Relaxed surfaces of ZrY2O5 (C2/c)

Miller indices refer to the conventional cell with roughly a = 11.8 Å, b = 5.2 Å, c = 7.4 Å, beta = 108.4°. A slab's termination, or an adsorbate's site, needn't be the most stable one. Unless it was free, the lattice is the bulk crystal's, which may come from another functional.

A (310) slab (40 O, 16 Y and 8 Zr atoms), relaxed in r2SCAN with the first 26 atoms held:
64
Lattice="7.4776 0 0 2.037 9.7403 0 0 0 26.3992" pbc="T T F"
O 2.205 9.678 11.138
O 6.199 2.737 11.327
Y 4.05 3.877 11.57
Y 5.8 7.094 11.614
Zr 2.037 0.775 11.698
Zr 5.776 0.775 11.698
Y 7.788 4.195 11.783
Y 2.062 7.413 11.827
O 7.39 8.552 12.07
O 3.906 1.612 12.259
O 4.27 8.494 12.414
O 5.58 5.15 12.559
O 2.46 4.854 12.745
O 1.614 1.178 13.655
O 5.972 0.882 13.84
O 1.841 7.279 13.985
O 7.645 4.42 14.14
O 6.199 7.22 14.329
Y 3.763 1.837 14.616
Y 4.05 8.36 14.572
Zr 2.037 5.257 14.701
Zr 5.776 5.257 14.701
Y 7.502 2.155 14.829
Y 7.788 8.678 14.785
O 5.353 3.295 15.072
O 3.906 6.095 15.261
O 3.94 1.686 7.636
O 7.733 1.814 8.132
O 6.097 5.01 8.117
O 3.605 7.821 8.073
O 8.02 8.071 8.083
O 1.907 5.133 8.37
Y 6.023 9.312 8.444
Y 5.69 2.651 8.532
Y 2.239 2.715 8.683
Zr 7.68 6.192 8.667
Zr 4.147 6.057 8.797
Y 2.257 9.49 8.807
O 4.078 3.858 9.439
O 5.844 7.236 9.427
O 5.507 0.621 9.626
O 2.378 0.431 9.657
O 3.691 6.287 10.708
O 7.929 6.096 10.751
O 1.749 2.763 10.93
O 2.325 3.269 15.469
O 5.66 9.676 15.648
O 2.42 9.485 15.691
O 1.696 5.601 16.742
O 6.044 5.411 16.774
O 7.474 2.174 16.96
O 7.745 8.536 16.972
Y 3.854 6.282 17.592
Zr 9.441 9.715 17.603
Y 1.835 3.317 17.717
Zr 5.909 9.581 17.732
Y 5.862 3.381 17.867
O 2.167 0.899 18.029
Y 7.565 6.46 17.956
O 5.454 1.022 18.283
O 3.819 4.218 18.267
O 5.569 7.701 18.317
O 2.506 7.951 18.326
O 7.611 4.346 18.763

A (100) slab (20 O, 8 Y and 4 Zr atoms), relaxed in r2SCAN:
32
Lattice="5.3953 0 0 0 7.4776 0 0 0 24.3861" pbc="T T F"
Y 2.977 1.79 7.833
Y 2.418 5.529 7.833
O 1.34 0.329 7.86
O 4.055 4.068 7.86
O 1.492 3.32 8.082
O 3.903 7.059 8.082
Zr 0.039 0.023 9.408
Zr 5.356 3.761 9.408
O 4.382 1.882 9.481
O 1.013 5.621 9.481
O 1.309 0.373 10.986
O 4.086 4.112 10.986
O 1.349 3.574 11.162
O 4.046 7.312 11.162
Y 2.81 1.954 11.455
Y 2.585 5.693 11.455
Y 5.283 0.083 12.931
Y 0.113 3.822 12.931
O 4.047 2.202 13.224
O 1.349 5.941 13.224
O 1.389 1.664 13.401
O 4.007 5.403 13.401
O 3.711 0.155 14.905
O 1.684 3.894 14.905
Zr 2.658 2.014 14.978
Zr 2.737 5.753 14.978
O 4.19 2.456 16.304
O 1.206 6.195 16.304
O 1.358 1.708 16.526
O 4.038 5.447 16.526
Y 5.116 0.247 16.553
Y 0.28 3.986 16.553
